Relaxed structures from a DFT study of these cases:
- bis(2,4-dimethylpentadienyl)ruthenium adsorbed on amorphous MoO3 with 4.1 OH per nm² (a model of molybdenum's native oxide)
- the reaction O-H* + Ru(dmpd)2 → O-Ru(dmpd)* + Hdmpd (Ru(dmpd)2 = bis(2,4-dimethylpentadienyl)ruthenium) on amorphous MoO3 with 4.1 OH per nm² (a model of molybdenum's native oxide)
- the reaction Ru(dmpd)2 → C14H21Ru* + H* (by C-H scission; Ru(dmpd)2 = bis(2,4-dimethylpentadienyl)ruthenium) on amorphous MoO3 with 4.1 OH per nm² (a model of molybdenum's native oxide)
- the reaction Ru(dmpd)2 → Ru(dmpd)* + dmpd* (Ru(dmpd)2 = bis(2,4-dimethylpentadienyl)ruthenium) on amorphous MoO3 with 4.1 OH per nm² (a model of molybdenum's native oxide)

They can include metastable forms and reference structures, such as a clean host or a free molecule. Learned potentials proposed many of the starting structures, and made any amorphous part.

A slab (C14H28Mo24O75Ru), relaxed in r2SCAN+rVV10 with the first 43 atoms held:
142
Lattice="13 0 0 -6.5 11.2583 0 0 0 35" pbc="T T F"
O -2.15 4.494 6
O -0.95 9.185 7.228
O 8.567 1.091 7.396
Mo -2.117 4.834 7.626
O -1.539 6.527 7.747
O 6.435 5.624 7.984
O 9.152 5.327 8.115
O -0.499 4.086 8.322
O 10.257 3.019 8.43
O 5.812 8.746 8.506
O 2.169 2.164 8.592
O 3.189 4.625 8.637
Mo -1.074 8.255 8.609
O 0.763 7.199 8.722
Mo 8.962 1.84 8.828
O 2.924 8.847 8.979
O 7.749 3.328 9.081
Mo 7.602 5.463 9.164
O -2.623 8.65 9.317
O 4.824 2.537 9.488
Mo 2.947 3.269 9.6
O 0.022 9.267 9.84
O 9.829 0.616 9.915
O -0.38 1.605 9.936
O 7.693 7.056 9.885
Mo 1.635 8.255 9.87
Mo -0.29 3.282 9.985
O -5.095 9.765 10.029
O 7.378 1.193 10.089
Mo 6.277 8.704 10.109
O -2.503 11.09 10.23
Mo 6.331 2.698 10.397
O 1.331 3.843 10.587
O 6.424 4.612 10.554
O -1.199 6.78 10.633
O 5.244 7.024 10.683
O 5.21 9.742 10.908
Mo -3.538 9.984 10.949
O 9.081 5.018 10.977
O -1.529 3.874 11.064
O 2.178 7.141 11.236
O 3.85 4.557 11.278
O 2.118 9.838 11.312
O 3.036 2.024 11.406
Mo 9.061 0.244 11.637
O 9.117 2.459 11.718
Mo 4.897 5.772 11.891
O -2.715 8.58 11.985
O 5.981 2.415 12.05
Mo 9.707 4.052 12.265
Mo -1.503 7.235 12.257
O -4.079 10.888 12.358
O 7.102 8.373 12.469
O 10.369 0.179 12.676
O 0.152 7.772 12.76
O 7.629 0.532 12.888
O -2.124 5.738 12.943
Mo 2.829 1.694 13.1
O 0.869 1.942 13.055
O 6.122 5.2 13.096
O 3.892 6.708 13.096
Mo 2.002 7.244 13.212
O 11.12 3.066 13.52
O 4.534 0.752 13.603
O 8.599 4.404 13.621
O 3.314 3.158 13.778
Mo 6.32 1.153 13.992
O 1.541 5.897 14.137
Mo 7.105 8.429 14.205
O 2.303 8.58 14.247
Mo -0.496 2.231 14.255
O -1.881 7.992 14.467
O 6.597 2.806 14.591
Mo 6.923 4.728 14.787
O 7.232 6.752 14.896
O -4.45 9.194 14.869
O 5.717 9.274 14.923
H -2.181 10.731 14.918
O 11.987 0.74 15.029
O 2.277 0.86 14.987
H 2.993 9.646 15.133
O 6.513 0.226 15.391
O 0.12 3.265 15.47
H 3.41 6.63 15.621
H 2.461 4.289 15.825
H -0.899 4.658 15.839
O 3.407 10.252 15.815
O -2.385 10.384 15.814
H 8.585 6.839 15.914
O 5.631 4.824 15.958
Mo -2.435 8.368 16.051
H 3.689 3.016 16.206
O 8.263 4.499 16.244
O -1.548 5.314 16.17
H 5.006 7.201 16.276
C 4.03 6.803 16.491
O -3.6 6.899 16.469
Mo 5.048 10.529 16.544
Mo -4.22 11.131 16.462
C 3.074 3.815 16.585
O -5.953 10.818 16.734
H 1.406 6.949 16.824
O 10.44 2.922 17.022
Mo 9.919 4.583 16.995
H 5.174 2.543 17.053
O -1.136 8.122 17.082
H 6.404 6.875 17.304
H 10.851 1.619 17.359
H 0.786 4.925 17.406
O -3.724 9.376 17.458
O 11.136 0.648 17.634
H 1.85 8.444 17.598
O 2.732 0.944 17.688
Ru 4.547 5.035 17.686
C 3.368 7.027 17.704
C 1.914 7.354 17.699
O 5.197 9.275 17.673
H -4.47 8.852 17.767
C 5.557 3.05 17.923
C 2.59 3.853 17.901
H 6.639 3.039 18.012
H 0.582 3.377 18.18
C 1.191 4.289 18.187
C 6.348 6.273 18.196
H 7.282 5.793 18.476
O 9.733 5.051 18.623
H 1.386 7.069 18.607
C 4.042 6.815 18.944
C 3.438 3.626 19.029
C 4.804 3.222 19.087
H 1.079 4.766 19.161
C 5.414 6.509 19.209
H 3.398 6.836 19.82
H 2.987 3.856 19.991
C 5.462 3.105 20.425
H 6.517 3.374 20.374
C 5.801 6.323 20.644
H 5.416 2.05 20.712
H 6.668 5.674 20.746
H 6.089 7.307 21.025
H 4.966 3.684 21.201
H 4.983 5.957 21.265

A slab (C14H28Mo24O75Ru), relaxed in r2SCAN+rVV10 with the first 43 atoms held:
142
Lattice="13 0 0 -6.5 11.2583 0 0 0 35" pbc="T T F"
O -2.15 4.494 6
O -0.95 9.185 7.228
O 8.567 1.091 7.396
Mo -2.117 4.834 7.626
O -1.539 6.527 7.747
O 6.435 5.624 7.984
O 9.152 5.327 8.115
O -0.499 4.086 8.322
O 10.257 3.019 8.43
O 5.812 8.746 8.506
O 2.169 2.164 8.592
O 3.189 4.625 8.637
Mo -1.074 8.255 8.609
O 0.763 7.199 8.722
Mo 8.962 1.84 8.828
O 2.924 8.847 8.979
O 7.749 3.328 9.081
Mo 7.602 5.463 9.164
O -2.623 8.65 9.317
O 4.824 2.537 9.488
Mo 2.947 3.269 9.6
O 0.022 9.267 9.84
O 9.829 0.616 9.915
O -0.38 1.605 9.936
O 7.693 7.056 9.885
Mo 1.635 8.255 9.87
Mo -0.29 3.282 9.985
O -5.095 9.765 10.029
O 7.378 1.193 10.089
Mo 6.277 8.704 10.109
O -2.503 11.09 10.23
Mo 6.331 2.698 10.397
O 1.331 3.843 10.587
O 6.424 4.612 10.554
O -1.199 6.78 10.633
O 5.244 7.024 10.683
O 5.21 9.742 10.908
Mo -3.538 9.984 10.949
O 9.081 5.018 10.977
O -1.529 3.874 11.064
O 2.178 7.141 11.236
O 3.85 4.557 11.278
O 2.118 9.838 11.312
O 2.995 2.024 11.386
Mo 9.056 0.242 11.635
O 9.119 2.459 11.701
Mo 4.882 5.784 11.899
O -2.703 8.579 12.007
O 6.02 2.44 12.059
Mo 9.7 4.045 12.265
Mo -1.507 7.225 12.259
O -4.094 10.885 12.346
O 7.154 8.371 12.445
O 10.37 0.178 12.665
O 0.144 7.79 12.752
O 7.635 0.533 12.911
O -2.126 5.714 12.931
Mo 2.801 1.698 13.084
O 0.849 1.884 13.101
O 6.111 5.205 13.077
O 3.879 6.706 13.104
Mo 1.994 7.282 13.221
O 4.566 0.814 13.417
O 11.099 3.036 13.519
O 8.588 4.384 13.618
O 3.269 3.172 13.756
Mo 6.269 1.162 13.937
O 1.535 5.978 14.209
Mo 7.202 8.413 14.187
O 2.33 8.637 14.202
Mo -0.542 2.174 14.277
O -1.839 7.844 14.539
O 6.544 2.78 14.599
Mo 6.898 4.728 14.796
O -4.337 9.171 14.848
O 7.305 6.72 14.884
O 5.826 9.225 14.9
O 11.955 0.678 15.029
O 2.474 0.805 14.955
H 3.192 9.68 15.261
O 6.326 0.169 15.356
O 0.088 3.183 15.511
H 3.444 6.753 15.621
H -1.35 10.679 15.739
H 2.392 4.389 15.791
H -0.897 4.5 15.897
O 5.57 4.856 15.91
H 8.589 6.74 15.935
O -2.222 10.207 16.002
O 3.5 10.192 16.04
Mo -2.392 8.242 16.118
H 3.58 3.074 16.165
O 8.192 4.441 16.237
O -1.534 5.172 16.234
H 5.052 7.255 16.306
Mo -4.06 11.064 16.423
C 2.988 3.889 16.547
O -3.592 6.735 16.495
C 4.061 6.884 16.499
Mo 5.194 10.549 16.698
O -5.809 10.894 16.672
O 10.282 2.774 16.774
H 1.441 7.086 16.825
H 5.065 2.567 16.988
Mo 9.848 4.555 16.958
O -1.119 7.906 17.158
H 10.745 2.035 17.25
H 6.432 6.843 17.326
H 0.746 5.076 17.387
O -3.802 9.227 17.427
O 2.95 0.862 17.642
H 1.932 8.565 17.604
H -4.63 8.769 17.618
Ru 4.507 5.061 17.661
C 3.398 7.101 17.711
C 1.957 7.473 17.704
O 5.503 9.229 17.741
O 11.337 0.593 17.759
C 5.461 3.055 17.863
C 2.514 3.936 17.865
H 6.541 3.013 17.954
H 0.493 3.535 18.163
C 1.135 4.423 18.164
C 6.341 6.216 18.198
H 7.249 5.692 18.481
O 9.702 4.833 18.619
H 1.417 7.198 18.607
C 4.057 6.842 18.949
C 4.712 3.221 19.031
C 3.359 3.664 18.985
H 1.051 4.905 19.138
C 5.414 6.476 19.213
H 3.411 6.871 19.824
H 2.919 3.893 19.953
H 6.43 3.292 20.319
C 5.367 3.056 20.366
H 5.287 1.996 20.628
C 5.789 6.257 20.647
H 6.63 5.573 20.745
H 6.114 7.226 21.036
H 4.89 3.633 21.155
H 4.955 5.917 21.261

A slab (C14H28Mo24O75Ru), relaxed in r2SCAN+rVV10 with the first 43 atoms held:
142
Lattice="13 0 0 -6.5 11.2583 0 0 0 35" pbc="T T F"
O -2.15 4.494 6
O -0.95 9.185 7.228
O 8.567 1.091 7.396
Mo -2.117 4.834 7.626
O -1.539 6.527 7.747
O 6.435 5.624 7.984
O 9.152 5.327 8.115
O -0.499 4.086 8.322
O 10.257 3.019 8.43
O 5.812 8.746 8.506
O 2.169 2.164 8.592
O 3.189 4.625 8.637
Mo -1.074 8.255 8.609
O 0.763 7.199 8.722
Mo 8.962 1.84 8.828
O 2.924 8.847 8.979
O 7.749 3.328 9.081
Mo 7.602 5.463 9.164
O -2.623 8.65 9.317
O 4.824 2.537 9.488
Mo 2.947 3.269 9.6
O 0.022 9.267 9.84
O 9.829 0.616 9.915
O -0.38 1.605 9.936
O 7.693 7.056 9.885
Mo 1.635 8.255 9.87
Mo -0.29 3.282 9.985
O -5.095 9.765 10.029
O 7.378 1.193 10.089
Mo 6.277 8.704 10.109
O -2.503 11.09 10.23
Mo 6.331 2.698 10.397
O 1.331 3.843 10.587
O 6.424 4.612 10.554
O -1.199 6.78 10.633
O 5.244 7.024 10.683
O 5.21 9.742 10.908
Mo -3.538 9.984 10.949
O 9.081 5.018 10.977
O -1.529 3.874 11.064
O 2.178 7.141 11.236
O 3.85 4.557 11.278
O 2.118 9.838 11.312
O 3.031 2.061 11.465
Mo 9.039 0.245 11.625
O 9.089 2.452 11.707
Mo 4.908 5.764 11.893
O -2.739 8.567 11.971
O 5.975 2.435 12.053
Mo 9.686 4.041 12.266
Mo -1.507 7.241 12.253
O -4.08 10.887 12.355
O 7.013 8.298 12.473
O 10.327 0.188 12.69
O 0.156 7.782 12.738
O 7.556 0.491 12.825
O -2.118 5.75 12.943
O 0.823 2 13.041
O 6.12 5.156 13.107
O 3.909 6.698 13.081
Mo 2.768 1.692 13.155
Mo 1.994 7.246 13.2
O 11.095 3.106 13.5
O 4.567 0.766 13.624
O 8.624 4.412 13.607
O 3.243 3.105 13.936
Mo 6.323 1.142 13.991
O 1.53 5.914 14.126
Mo 7.028 8.358 14.21
O 2.29 8.609 14.196
Mo -0.502 2.339 14.258
O -1.866 8.056 14.427
O 6.73 2.776 14.606
O -4.534 9.14 14.843
H 2.984 9.814 14.844
O 2.153 0.735 14.907
Mo 6.836 4.719 14.88
O 7.206 6.685 14.947
O 5.627 9.189 14.887
H -2.228 10.782 14.903
O 12.029 0.804 15.037
O 6.587 0.145 15.324
O 0.149 3.383 15.434
O 3.4 10.484 15.466
O 5.411 4.72 15.749
H 3.948 6.374 15.73
H -0.821 4.808 15.76
O -2.449 10.412 15.787
H 8.575 6.889 15.923
O -1.529 5.439 16.012
Mo -2.403 8.407 16.023
O 8.155 4.603 16.243
H 3.498 8.064 16.219
Mo 4.979 10.678 16.335
O -3.562 6.905 16.404
Mo -4.341 11.05 16.429
C 3.584 7.031 16.507
O 10.465 3.025 16.667
H 2.988 4.47 16.659
H 1.341 5.045 16.736
O -6.103 10.618 16.697
Mo 9.962 4.664 16.823
O -1.085 8.176 17.024
H 10.905 1.646 17.287
C 2.289 5.029 17.28
H 6.886 8.277 17.327
O -3.721 9.35 17.433
H 2.357 9.607 17.424
C 2.716 6.452 17.454
O 11.091 0.71 17.593
O 2.484 0.932 17.614
O 4.398 9.362 17.721
H 7.146 6.544 17.815
H -4.407 8.76 17.775
C 6.66 7.484 18.037
H 2.123 4.506 18.222
H 6.124 5.088 18.326
C 3.076 9.537 18.25
Ru 4.58 7.297 18.446
O 9.952 4.99 18.479
H 4.443 4.479 18.599
C 2.356 7.1 18.673
C 5.168 5.261 18.796
H 3.048 10.482 18.801
H 6.618 10.034 19.02
C 2.782 8.355 19.155
H 1.883 6.449 19.405
C 6.471 7.922 19.398
C 6.833 9.319 19.814
C 5.054 5.918 20.05
H -5.092 9.373 20.012
C 5.773 7.124 20.331
C 2.442 8.73 20.569
H 1.54 9.352 20.573
H 3.285 4.857 20.651
H 6.305 9.631 20.716
H 3.239 9.323 21.019
C 4.119 5.394 21.102
H 2.25 7.858 21.193
H 5.568 7.586 21.293
H 4.66 4.678 21.728
H 3.733 6.181 21.75

A slab (C14H28Mo24O75Ru), relaxed in r2SCAN+rVV10 with the first 43 atoms held:
142
Lattice="13 0 0 -6.5 11.2583 0 0 0 35" pbc="T T F"
O -2.15 4.494 6
O -0.95 9.185 7.228
O 8.567 1.091 7.396
Mo -2.117 4.834 7.626
O -1.539 6.527 7.747
O 6.435 5.624 7.984
O 9.152 5.327 8.115
O -0.499 4.086 8.322
O 10.257 3.019 8.43
O 5.812 8.746 8.506
O 2.169 2.164 8.592
O 3.189 4.625 8.637
Mo -1.074 8.255 8.609
O 0.763 7.199 8.722
Mo 8.962 1.84 8.828
O 2.924 8.847 8.979
O 7.749 3.328 9.081
Mo 7.602 5.463 9.164
O -2.623 8.65 9.317
O 4.824 2.537 9.488
Mo 2.947 3.269 9.6
O 0.022 9.267 9.84
O 9.829 0.616 9.915
O -0.38 1.605 9.936
O 7.693 7.056 9.885
Mo 1.635 8.255 9.87
Mo -0.29 3.282 9.985
O -5.095 9.765 10.029
O 7.378 1.193 10.089
Mo 6.277 8.704 10.109
O -2.503 11.09 10.23
Mo 6.331 2.698 10.397
O 1.331 3.843 10.587
O 6.424 4.612 10.554
O -1.199 6.78 10.633
O 5.244 7.024 10.683
O 5.21 9.742 10.908
Mo -3.538 9.984 10.949
O 9.081 5.018 10.977
O -1.529 3.874 11.064
O 2.178 7.141 11.236
O 3.85 4.557 11.278
O 2.118 9.838 11.312
O 2.989 2.022 11.382
Mo 9.056 0.246 11.636
O 9.117 2.455 11.71
Mo 4.886 5.781 11.898
O -2.708 8.578 12.005
O 6.013 2.433 12.058
Mo 9.708 4.047 12.26
Mo -1.505 7.228 12.26
O -4.098 10.881 12.347
O 7.134 8.367 12.463
O 10.368 0.182 12.669
O 0.148 7.787 12.755
O 7.631 0.529 12.918
O -2.125 5.719 12.931
Mo 2.797 1.695 13.08
O 0.834 1.853 13.102
O 6.115 5.203 13.086
O 3.884 6.713 13.102
Mo 2 7.288 13.216
O 4.546 0.817 13.429
O 11.103 3.043 13.53
O 8.592 4.384 13.616
O 3.237 3.175 13.755
Mo 6.264 1.158 13.937
O 1.548 5.984 14.204
Mo 7.191 8.404 14.198
O 2.334 8.658 14.19
Mo -0.545 2.168 14.28
O -1.843 7.868 14.542
O 6.568 2.784 14.585
Mo 6.923 4.704 14.779
O -4.354 9.172 14.827
O 7.297 6.72 14.881
O 11.915 0.684 15.048
O 2.455 0.809 14.972
O 5.819 9.246 14.952
H 3.117 9.592 15.215
O 6.304 0.188 15.372
O 0.102 3.175 15.503
H 3.442 6.719 15.651
H -1.386 10.698 15.74
H 2.445 4.356 15.799
H -0.905 4.536 15.895
O 5.617 4.836 15.929
H 8.603 6.746 15.935
O 3.534 10.046 15.997
O -2.252 10.224 16.007
Mo -2.393 8.237 16.132
H 3.637 3.045 16.167
O 8.24 4.411 16.243
O -1.565 5.188 16.216
H 5.064 7.211 16.308
Mo -4.072 11.069 16.434
O -3.599 6.784 16.514
C 4.074 6.847 16.52
C 3.043 3.856 16.553
Mo 5.203 10.456 16.615
O -5.841 10.863 16.659
H 1.461 7.049 16.883
H 5.121 2.538 16.994
O 10.392 2.787 17.003
Mo 9.89 4.455 17.009
O -1.106 7.931 17.164
H 6.458 6.814 17.314
H 10.898 1.51 17.394
H 0.788 5.02 17.39
O -3.807 9.244 17.432
H -4.613 8.757 17.638
O 11.253 0.576 17.697
O 2.891 0.872 17.664
Ru 4.55 5.027 17.672
C 3.431 7.056 17.745
H 1.951 8.512 17.693
C 1.986 7.418 17.764
O 5.476 9.233 17.758
C 5.513 3.025 17.872
C 2.562 3.892 17.871
H 6.594 2.99 17.962
H 0.541 3.469 18.145
C 1.176 4.363 18.163
C 6.391 6.197 18.194
H 7.312 5.684 18.458
O 9.695 4.888 18.646
H 1.459 7.118 18.667
C 4.762 3.188 19.039
C 3.406 3.624 18.992
C 4.11 6.796 18.973
H 1.077 4.831 19.143
C 5.474 6.445 19.22
H 3.474 6.817 19.856
H 2.963 3.848 19.959
H 6.479 3.267 20.328
C 5.417 3.026 20.374
H 5.34 1.967 20.638
C 5.87 6.222 20.647
H 6.719 5.546 20.729
H 6.194 7.191 21.038
H 4.937 3.603 21.163
H 5.048 5.873 21.272

A slab (C14H28Mo24O75Ru), relaxed in r2SCAN+rVV10 with the first 43 atoms held:
142
Lattice="13 0 0 -6.5 11.2583 0 0 0 35" pbc="T T F"
O -2.15 4.494 6
O -0.95 9.185 7.228
O 8.567 1.091 7.396
Mo -2.117 4.834 7.626
O -1.539 6.527 7.747
O 6.435 5.624 7.984
O 9.152 5.327 8.115
O -0.499 4.086 8.322
O 10.257 3.019 8.43
O 5.812 8.746 8.506
O 2.169 2.164 8.592
O 3.189 4.625 8.637
Mo -1.074 8.255 8.609
O 0.763 7.199 8.722
Mo 8.962 1.84 8.828
O 2.924 8.847 8.979
O 7.749 3.328 9.081
Mo 7.602 5.463 9.164
O -2.623 8.65 9.317
O 4.824 2.537 9.488
Mo 2.947 3.269 9.6
O 0.022 9.267 9.84
O 9.829 0.616 9.915
O -0.38 1.605 9.936
O 7.693 7.056 9.885
Mo 1.635 8.255 9.87
Mo -0.29 3.282 9.985
O -5.095 9.765 10.029
O 7.378 1.193 10.089
Mo 6.277 8.704 10.109
O -2.503 11.09 10.23
Mo 6.331 2.698 10.397
O 1.331 3.843 10.587
O 6.424 4.612 10.554
O -1.199 6.78 10.633
O 5.244 7.024 10.683
O 5.21 9.742 10.908
Mo -3.538 9.984 10.949
O 9.081 5.018 10.977
O -1.529 3.874 11.064
O 2.178 7.141 11.236
O 3.85 4.557 11.278
O 2.118 9.838 11.312
O 3.001 2.022 11.388
Mo 9.058 0.248 11.638
O 9.116 2.446 11.705
Mo 4.884 5.783 11.898
O -2.711 8.577 12.006
O 6.012 2.444 12.059
Mo 9.706 4.043 12.26
Mo -1.51 7.227 12.258
O -4.095 10.885 12.346
O 7.136 8.361 12.459
O 10.361 0.174 12.681
O 0.144 7.792 12.755
O 7.615 0.524 12.902
O -2.13 5.721 12.935
Mo 2.803 1.697 13.083
O 0.853 1.887 13.088
O 6.11 5.198 13.08
O 3.883 6.706 13.096
Mo 1.988 7.283 13.214
O 4.561 0.812 13.428
O 11.107 3.038 13.52
O 8.59 4.367 13.624
O 3.267 3.171 13.755
Mo 6.269 1.149 13.946
O 1.542 5.97 14.196
Mo 7.192 8.415 14.2
O 2.335 8.628 14.206
Mo -0.53 2.184 14.271
O -1.838 7.862 14.535
O 6.578 2.761 14.603
Mo 6.927 4.721 14.781
O -4.345 9.174 14.848
O 7.289 6.727 14.906
O 5.819 9.238 14.913
O 11.968 0.692 15.031
O 2.457 0.804 14.958
H 3.184 9.675 15.244
O 6.347 0.156 15.361
O 0.1 3.205 15.496
H 3.482 6.728 15.588
H -1.357 10.683 15.747
H 2.404 4.376 15.786
H -0.882 4.525 15.848
O 5.573 4.807 15.9
H 8.589 6.745 15.937
O -2.228 10.216 16.006
O 3.494 10.204 16.012
Mo -2.39 8.249 16.117
H 3.593 3.067 16.173
O -1.539 5.195 16.157
O 8.212 4.435 16.254
H 5.085 7.236 16.278
Mo -4.072 11.067 16.429
C 2.998 3.882 16.547
O -3.585 6.738 16.486
C 4.092 6.868 16.469
Mo 5.179 10.556 16.686
O -5.82 10.893 16.685
O 10.356 2.796 16.797
H 1.469 7.08 16.78
Mo 9.885 4.551 16.934
H 5.07 2.557 17.005
H 10.754 1.984 17.245
O -1.114 7.909 17.151
H 6.456 6.826 17.299
H 0.76 5.084 17.371
O -3.804 9.228 17.426
H 1.959 8.565 17.549
O 2.937 0.865 17.647
H -4.627 8.764 17.619
O 11.304 0.617 17.731
Ru 4.523 5.059 17.651
C 3.422 7.099 17.675
C 1.981 7.474 17.658
O 5.465 9.247 17.746
C 5.466 3.046 17.879
C 2.522 3.942 17.863
H 6.546 2.997 17.974
H 0.499 3.551 18.163
C 1.144 4.437 18.155
C 6.357 6.211 18.178
H 7.263 5.688 18.471
O 9.777 4.871 18.59
H 1.436 7.208 18.561
C 4.075 6.852 18.919
C 4.716 3.231 19.042
C 3.364 3.68 18.988
H 1.059 4.929 19.124
C 5.429 6.486 19.19
H 3.426 6.893 19.791
H 2.924 3.922 19.952
H 6.429 3.309 20.335
C 5.365 3.079 20.381
C 5.8 6.281 20.626
H 5.279 2.024 20.658
H 6.636 5.595 20.734
H 6.13 7.254 21.005
H 4.89 3.67 21.161
H 4.963 5.954 21.243

A slab (C14H28Mo24O75Ru), relaxed in r2SCAN+rVV10 with the first 43 atoms held:
142
Lattice="13 0 0 -6.5 11.2583 0 0 0 35" pbc="T T F"
O -2.151 4.494 6
O -0.95 9.185 7.228
O 8.567 1.091 7.396
Mo -2.117 4.834 7.626
O -1.539 6.527 7.747
O 6.435 5.624 7.984
O 9.152 5.327 8.115
O -0.499 4.087 8.322
O 10.257 3.019 8.429
O 5.813 8.746 8.506
O 2.169 2.164 8.592
O 3.189 4.625 8.637
Mo -1.074 8.255 8.609
O 0.763 7.199 8.722
Mo 8.963 1.84 8.828
O 2.924 8.847 8.979
O 7.749 3.328 9.081
Mo 7.602 5.463 9.164
O -2.623 8.65 9.317
O 4.824 2.537 9.488
Mo 2.947 3.269 9.6
O 0.022 9.267 9.84
O 9.829 0.616 9.915
O -0.38 1.605 9.936
O 7.693 7.056 9.885
Mo 1.635 8.255 9.87
Mo -0.291 3.282 9.985
O -5.095 9.765 10.029
O 7.378 1.193 10.089
Mo 6.277 8.704 10.109
O -2.503 11.09 10.23
Mo 6.331 2.698 10.397
O 1.331 3.843 10.587
O 6.424 4.612 10.554
O -1.199 6.78 10.633
O 5.244 7.024 10.683
O 5.21 9.742 10.908
Mo -3.538 9.984 10.949
O 9.081 5.018 10.977
O -1.529 3.874 11.064
O 2.178 7.141 11.236
O 3.85 4.557 11.278
O 2.118 9.838 11.312
O 3.054 2.056 11.473
Mo 9.054 0.239 11.633
O 9.123 2.466 11.748
Mo 4.926 5.75 11.884
O 5.965 2.387 12.042
O -2.684 8.606 11.978
Mo -1.451 7.284 12.246
Mo 9.716 4.06 12.262
O 7.104 8.273 12.407
O -4.109 10.882 12.35
O 10.383 0.187 12.643
O 0.173 7.84 12.707
O 7.631 0.516 12.887
O 0.819 1.967 12.982
O -2.036 5.76 12.998
O 6.149 5.181 13.08
O 3.895 6.655 13.123
Mo 2.838 1.651 13.153
Mo 2.024 7.095 13.213
O -1.767 3.117 13.511
O 4.504 0.729 13.635
O 8.742 4.43 13.672
O 1.358 5.675 13.844
O 3.199 3.098 13.932
Mo 6.315 1.126 13.994
Mo 7.028 8.363 14.138
Mo -0.421 2.278 14.236
O -1.844 8.059 14.414
O 2.149 8.29 14.439
O 6.604 2.77 14.573
H -1.719 5.562 14.557
O 5.614 9.265 14.72
O -4.518 9.129 14.79
O 12.06 0.791 14.921
Mo 6.732 4.715 14.893
O 7.14 6.724 14.912
O 2.082 0.757 14.961
H 2.783 9.59 14.972
H -2.247 10.763 14.979
O 6.497 0.132 15.345
O 3.287 10.396 15.311
O 0.329 3.392 15.489
O -1.528 5.377 15.527
H -0.709 4.832 15.564
O 5.353 4.803 15.803
H 8.518 6.793 15.796
O -2.504 10.365 15.84
Mo -2.481 8.368 15.983
O -3.573 6.755 16.199
O 8.088 4.468 16.316
Mo 4.81 10.412 16.295
O 10.511 3.002 16.393
Mo -4.443 10.964 16.413
H 1.983 2.7 16.518
Mo 9.849 4.601 16.654
O 6.827 10.584 16.669
C 1.077 3.246 16.765
H 10.779 1.528 16.995
O -1.229 8.067 17.047
H 3.455 4.217 17.061
C 1.365 4.595 17.325
O 4.632 9.129 17.348
O 10.94 0.601 17.352
H 0.425 2.654 17.408
C 2.75 4.958 17.421
O -3.871 9.2 17.362
O 2.44 0.743 17.677
H 0.101 6.367 17.744
H 5.263 6.678 17.718
H -4.568 8.66 17.749
C 0.283 5.32 17.922
H -0.627 4.736 18.048
H 1.603 7.43 18.041
C 3.274 6.039 18.17
O 10.01 4.86 18.304
H 5.187 5.095 18.51
C 4.742 6.09 18.48
C 2.345 6.991 18.697
H 0.409 1.568 19.238
H -0.891 2.776 19.416
Ru 1.796 5.021 19.417
H 4.902 6.581 19.44
H 2.752 7.694 19.419
H 2.584 2.207 19.584
C -0.054 2.282 19.918
C 2.346 3.035 20.243
C 0.961 3.257 20.46
H -0.476 1.704 20.745
H 3.092 3.22 20.998
H -0.653 4.544 21.01
C 0.43 4.45 21.049
H -0.607 6.882 21.23
C 2.574 5.609 21.347
C 1.144 5.627 21.397
H 3.054 6.582 21.42
H 0.926 7.757 21.366
C 0.375 6.88 21.705
H 3.121 4.822 21.847
H 0.236 6.977 22.786
